Relaxed surfaces of GdNb4Se8 (P63/mmc)

Miller indices refer to the conventional cell with roughly a = 7.0 Å, c = 14.4 Å. A slab's termination, or an adsorbate's site, needn't be the most stable one. Unless it was free, the lattice is the bulk crystal's, which may come from another functional.

A (0001) slab (4 Gd, 16 Nb and 32 Se atoms, net moment 29.5 μB), relaxed in r2SCAN:
52
Lattice="7.0139 0 0 0.0001 12.1484 0 0 0 29.8112" pbc="T T F"
Gd 0 0.037 8.043
Se 3.507 2.029 9.548
Se 0 8.08 9.608
Se 1.814 11.076 9.637
Se 5.2 11.076 9.637
Se 0 2.14 9.651
Se 1.76 5.073 9.669
Se 5.254 5.073 9.669
Se 3.507 8.057 9.664
Nb 0 0.006 11.279
Nb 3.507 0.096 11.287
Nb 1.872 3.022 11.288
Nb 5.142 3.022 11.288
Nb 0 6.132 11.301
Nb 3.507 6.064 11.316
Nb 1.716 9.04 11.304
Nb 5.298 9.04 11.304
Se 0 2.079 12.901
Se 1.788 11.116 12.915
Se 5.226 11.116 12.915
Se 3.507 2.012 13.016
Se 1.723 5.035 12.96
Se 5.291 5.035 12.96
Se 0 8.095 13
Se 3.507 8.121 12.975
Gd 0 0.023 14.868
Gd 3.507 6.051 14.943
Se 0 4.062 16.795
Se 0 10.102 16.836
Se 3.507 10.127 16.811
Se 1.784 1.039 16.851
Se 5.23 1.039 16.851
Se 3.507 3.995 16.911
Se 1.719 7.106 16.896
Se 5.295 7.106 16.896
Nb 0 0.01 18.495
Nb 1.635 3.052 18.523
Nb 5.379 3.052 18.523
Nb 0 5.979 18.524
Nb 3.507 6.069 18.532
Nb 1.791 9.182 18.508
Nb 5.223 9.182 18.508
Nb 3.507 12.091 18.51
Se 1.747 1.001 20.142
Se 5.267 1.001 20.142
Se 0 10.166 20.147
Se 3.507 3.934 20.16
Se 1.693 7.147 20.174
Se 5.321 7.147 20.174
Se 3.507 10.143 20.204
Se 0 4.045 20.263
Gd 3.507 6.037 21.768

A (0001) slab with H added as an adsorbate (4 Gd, 1 H, 16 Nb and 32 Se atoms, net moment 29.7 μB), relaxed in r2SCAN with the first 27 atoms held:
53
Lattice="7.0139 0 0 0.0001 12.1484 0 0 0 29.8112" pbc="T T F"
Gd 0 0.037 6.793
Se 3.507 2.029 8.298
Se 0 2.14 8.401
Se 1.76 5.073 8.419
Se 5.254 5.073 8.419
Se 0 8.08 8.358
Se 3.507 8.057 8.414
Se 1.814 11.076 8.387
Se 5.2 11.076 8.387
Nb 0 0.006 10.029
Nb 3.507 0.096 10.037
Nb 1.872 3.022 10.038
Nb 5.142 3.022 10.038
Nb 0 6.132 10.051
Nb 3.507 6.064 10.066
Nb 1.716 9.04 10.054
Nb 5.298 9.04 10.054
Se 0 2.079 11.651
Se 1.723 5.035 11.71
Se 5.291 5.035 11.71
Se 3.507 8.121 11.725
Se 1.788 11.116 11.665
Se 5.226 11.116 11.665
Se 3.507 2.012 11.766
Se 0 8.095 11.75
Gd 0 0.023 13.618
Gd 3.507 6.051 13.693
Se 0 4.052 15.548
Se 3.508 10.127 15.549
Se 1.784 1.037 15.606
Se 5.231 1.037 15.606
Se 1.717 7.102 15.644
Se 5.298 7.102 15.644
Se 0.001 10.104 15.599
Se 3.507 3.996 15.656
Nb 0.001 0.013 17.25
Nb 1.641 3.06 17.275
Nb 5.373 3.06 17.276
Nb 0.001 5.962 17.277
Nb 3.508 6.07 17.268
Nb 1.816 9.182 17.258
Nb 5.2 9.182 17.258
Nb 3.507 12.076 17.261
Se 1.755 1.006 18.888
Se 5.26 1.006 18.888
Se 3.507 3.982 18.911
Se 1.722 7.115 18.913
Se 5.294 7.116 18.914
Se 0.001 10.145 18.884
Se 0.001 4.035 19.006
Se 3.508 10.141 18.961
Gd 3.505 6.047 20.767
H 3.458 6.054 22.776
